Relaxed point defects in CuInSi2O6 (C2/c)

Each is one defect in a periodic cell, named by the atoms that it adds and removes. Nearby atoms may have rearranged, and its site needn't be the most stable one. Unless it was free, the lattice is the bulk crystal's, which may come from another functional.

In in place of one O atom (Cu8In9O47Si16, charge -2, atomic moments summing to 0.7 μB), loosely relaxed in r2SCAN:
80
Lattice="-9.8703 0 0.0576 -3.8053 0 10.0332 -1.9026 9.3729 5.0166" pbc="T T T"
O -6.267 0.012 0.489
O -8.719 0.247 1.214
Si -3.373 0.692 1.218
O -1.85 0.584 1.826
Si -7.207 0.29 1.854
O -4.359 0.236 2.437
O -2.442 4.462 2.66
Cu -6.844 2.159 3.087
O -10.05 2.529 3.126
O -4.964 4.004 3.303
Si -9.381 3.933 3.581
Si -3.437 3.92 3.845
In -6.315 5.672 3.752
In -11.236 0.973 3.931
O -7.82 3.82 4.143
O -2.928 2.445 4.277
O -7.747 7.082 4.437
O -10.273 4.435 4.847
O -5.331 9.058 4.957
O -3.363 4.905 5.162
O -8.259 0.167 5.33
O -10.727 6.947 5.427
O -5.874 5.345 5.788
O -5.815 2.29 5.865
O -10.729 0.679 5.966
Si -10.217 5.555 6.028
Cu -2.424 2.619 6.121
In -7.344 3.651 6.238
Si -5.352 0.823 6.271
Si -4.338 5.428 6.361
Cu -7.11 7.146 6.381
In -12.164 8.239 6.386
Si -9.204 0.716 6.56
O -8.708 5.436 6.636
O -3.865 6.904 6.823
O -3.815 0.704 6.859
O -8.679 2.177 7.004
O -11.26 5.334 7.265
O -6.321 0.196 7.438
O -4.34 4.496 7.694
O -11.751 2.864 7.939
O -9.163 8.397 7.934
O -6.894 4.189 8.247
O -6.688 7.18 8.343
Si -11.216 4.268 8.5
O -11.756 8.601 8.523
Si -5.39 3.974 8.832
In -8.312 5.851 8.751
Cu -3.498 6.931 8.781
Si -6.273 8.677 8.794
Cu -8.147 2.245 8.902
In -13.085 1.216 8.951
O -9.68 4.238 9.002
O -5.092 2.447 9.199
Si -10.268 8.403 9.169
O -4.752 8.778 9.385
O -12.169 4.873 9.724
O -9.858 6.973 9.771
O -7.264 9.23 9.955
O -5.274 4.889 10.192
O -7.535 2.179 10.752
O -7.797 5.289 10.775
O -12.815 7.073 10.788
In -11.968 2.635 10.995
Cu -4.656 2.426 11.161
In -9.291 3.516 11.154
Si -12.225 5.642 11.2
Si -6.289 5.419 11.365
Cu -9.066 7.09 11.511
In -14.187 8.461 11.517
O -10.758 5.558 11.844
O -5.836 6.916 11.776
O -13.223 5.021 12.383
O -11.072 9.151 12.913
O -8.557 7.113 13.366
O -13.55 8.789 13.494
Cu -5.313 6.943 13.617
Si -8.127 8.617 13.777
Si -12.054 8.577 14.107
O -6.615 8.758 14.353

In in place of one Cu atom (Cu7In9O48Si16, charge +2), loosely relaxed in r2SCAN:
80
Lattice="-9.8703 0 0.0576 -3.8053 0 10.0332 -1.9026 9.3729 5.0166" pbc="T T T"
O -8.953 0.946 0.849
Si -3.444 0.826 1.132
Si -7.377 0.824 1.425
O -1.868 0.95 1.711
O -6.853 2.257 1.943
O -4.357 0.301 2.368
O -2.377 4.254 2.635
O -9.856 2.41 3.335
O -4.895 4.067 3.296
Cu -6.326 2.202 3.816
Si -9.338 3.9 3.785
In -6.322 5.762 3.798
Cu -11.29 6.817 3.824
In -1.497 0.954 3.867
Si -3.385 3.914 3.909
O -7.817 4.08 4.288
O -2.917 2.454 4.419
O -7.797 7.186 4.422
O -10.356 4.471 4.903
O -5.305 9.145 4.915
O -8.307 0.284 5.206
O -3.319 4.969 5.158
O -5.837 2.229 5.697
O -10.8 6.92 5.718
O -5.835 5.348 5.808
O -10.806 0.58 5.902
Si -5.363 0.746 6.145
Si -10.319 5.457 6.222
Cu -2.38 2.519 6.268
In -7.313 3.67 6.297
Cu -7.316 7.197 6.296
In -2.376 8.345 6.266
Si -9.264 0.746 6.448
Si -4.306 5.46 6.373
O -3.822 0.578 6.691
O -8.79 5.347 6.788
O -8.789 2.228 6.896
O -3.823 6.923 6.878
O -6.32 0.284 7.387
O -11.308 4.969 7.437
O -4.267 4.475 7.693
O -9.321 9.145 7.677
O -11.71 2.455 8.175
O -6.83 7.189 8.169
O -6.804 4.084 8.305
O -11.794 8.736 8.34
In -13.127 0.951 8.725
Si -11.242 3.915 8.686
Si -6.323 8.643 8.656
Cu -8.301 2.205 8.777
Si -5.284 3.899 8.809
In -8.302 5.764 8.797
Cu -3.328 6.823 8.773
Si -10.251 8.66 8.933
O -4.766 2.409 9.255
O -9.732 4.07 9.297
O -4.791 8.674 9.256
O -9.744 7.206 9.431
O -7.324 9.149 9.843
O -12.248 4.255 9.962
O -10.269 0.296 10.225
O -5.22 4.602 10.323
O -7.773 2.259 10.649
O -12.771 6.758 10.721
O -7.731 5.336 10.804
Si -12.191 5.339 11.199
In -4.28 2.657 11.284
In -9.216 3.695 11.312
Cu -9.218 7.254 11.311
In -4.28 8.277 11.285
Si -6.238 5.338 11.432
O -10.698 5.336 11.824
O -5.656 6.755 11.908
O -13.21 4.611 12.309
O -11.107 9.146 12.781
O -8.689 7.206 13.191
O -13.64 8.671 13.368
Si -8.181 8.659 13.692
Si -12.108 8.64 13.968
O -6.638 8.735 14.284

In in place of one Cu atom (Cu7In9O48Si16, charge +1, atomic moments summing to 0.8 μB), loosely relaxed in r2SCAN:
80
Lattice="-9.8703 0 0.0576 -3.8053 0 10.0332 -1.9026 9.3729 5.0166" pbc="T T T"
O -6.415 0.276 0.196
O -8.917 0.785 0.82
Si -3.461 0.776 1.14
Si -7.36 0.775 1.42
O -1.904 0.787 1.74
O -6.86 2.226 1.924
O -4.405 0.278 2.365
O -2.385 4.324 2.637
O -4.897 4.055 3.298
O -9.77 2.393 3.483
Cu -6.337 2.192 3.803
Si -9.323 3.92 3.805
In -6.332 5.75 3.792
Cu -1.428 6.835 3.761
In -1.47 0.976 3.857
Si -3.377 3.939 3.895
O -7.795 4.102 4.312
O -2.899 2.481 4.407
O -7.803 7.178 4.416
O -10.354 4.492 4.918
O -8.294 0.259 5.22
O -3.323 4.987 5.151
O -5.843 2.217 5.688
O -10.797 6.934 5.721
O -5.836 5.363 5.802
O -10.803 0.584 5.903
Si -5.366 0.74 6.148
Si -10.317 5.474 6.226
Cu -2.38 2.538 6.266
In -7.311 3.663 6.296
Cu -7.317 7.188 6.298
In -2.378 8.352 6.267
Si -9.261 0.739 6.446
Si -4.308 5.475 6.367
O -3.824 0.583 6.69
O -8.789 5.361 6.792
O -8.783 2.217 6.902
O -3.825 6.934 6.876
O -6.334 0.26 7.372
O -11.302 4.988 7.442
O -4.27 4.494 7.676
O -9.287 9.122 7.698
O -11.727 2.482 8.183
O -6.824 7.179 8.177
O -6.828 4.103 8.281
O -11.775 8.724 8.354
In -13.155 0.977 8.734
Si -11.248 3.939 8.698
Si -6.324 8.634 8.664
Cu -8.289 2.195 8.785
Si -5.3 3.922 8.789
In -8.291 5.749 8.803
Cu -13.192 6.836 8.837
Si -10.237 8.645 8.94
O -4.853 2.395 9.111
O -9.728 4.056 9.293
O -4.793 8.691 9.259
O -9.737 7.186 9.432
O -7.325 9.135 9.852
O -12.239 4.326 9.956
O -5.242 4.744 10.226
O -7.765 2.226 10.666
O -12.745 6.795 10.737
O -7.748 5.33 10.812
Si -12.199 5.363 11.229
In -4.284 2.58 11.286
In -9.215 3.676 11.312
Cu -9.217 7.231 11.312
In -4.281 8.283 11.286
Si -6.231 5.363 11.399
O -10.682 5.329 11.817
O -5.684 6.794 11.897
O -13.188 4.743 12.402
O -11.105 9.135 12.774
O -8.694 7.188 13.193
O -13.636 8.692 13.368
Si -8.194 8.646 13.685
Si -12.105 8.634 13.962
O -6.657 8.728 14.272
O -9.145 9.124 14.928

In in place of one Si atom (Cu8In9O48Si15, charge -1), loosely relaxed in r2SCAN:
80
Lattice="-9.8703 0 0.0576 -3.8053 0 10.0332 -1.9026 9.3729 5.0166" pbc="T T T"
O -9.062 0.619 0.789
Si -3.483 0.763 1.127
In -7.117 0.709 1.47
O -1.985 0.636 1.754
O -6.844 2.579 2.094
O -4.545 0.223 2.29
O -2.366 4.479 2.711
O -9.819 2.489 3.214
O -4.861 4.139 3.357
In -1.415 1.049 3.72
Si -9.351 3.949 3.723
Cu -11.252 6.894 3.795
Cu -6.319 2.292 3.867
Si -3.343 3.996 3.928
In -6.389 5.722 3.856
O -2.866 2.512 4.373
O -7.853 4.1 4.368
O -7.8 7.252 4.427
O -10.355 4.388 4.945
O -8.249 0.23 5.086
O -3.318 4.951 5.253
O -5.857 2.206 5.729
O -10.815 6.861 5.683
O -10.779 0.653 5.777
O -5.861 5.331 5.862
Si -5.366 0.729 6.168
Si -10.32 5.423 6.213
In -2.366 8.356 6.239
Si -9.224 0.679 6.306
Cu -2.376 2.53 6.261
Cu -7.397 7.25 6.31
In -7.339 3.645 6.37
Si -4.332 5.441 6.438
O -3.836 0.644 6.745
O -8.789 5.345 6.807
O -8.754 2.116 6.869
O -3.843 6.915 6.89
O -6.357 0.214 7.354
O -11.283 4.984 7.459
O -4.303 4.449 7.733
O -9.165 8.561 7.776
O -11.781 2.524 8.196
O -6.785 7.14 8.204
O -6.822 4.053 8.362
O -11.773 8.666 8.352
Si -11.253 3.955 8.733
Si -6.343 8.63 8.652
In -13.176 1.004 8.828
Cu -8.516 2.062 8.83
In -8.306 5.76 8.83
Cu -3.351 6.86 8.775
Si -5.291 3.931 8.934
Si -10.253 8.441 8.946
O -4.814 8.777 9.216
O -9.71 4.016 9.293
O -4.794 2.464 9.382
O -9.914 6.982 9.592
O -9.907 0.57 9.742
O -7.3 9.128 9.874
O -12.207 4.42 9.971
O -5.224 4.917 10.236
O -7.769 2.237 10.731
O -12.757 6.866 10.714
O -7.728 5.365 10.838
Si -12.211 5.439 11.249
In -4.281 8.369 11.236
Cu -14.041 2.433 11.324
In -9.162 3.765 11.349
Si -6.201 5.446 11.428
Cu -9.282 7.17 11.402
O -10.7 5.424 11.865
O -5.714 6.917 11.883
O -13.187 4.961 12.474
O -11.089 8.888 12.465
O -8.714 7.14 13.261
O -13.595 8.715 13.299
Si -8.214 8.613 13.682
Si -12.024 8.673 13.791
O -6.688 8.665 14.229
O -9.179 9.148 14.88
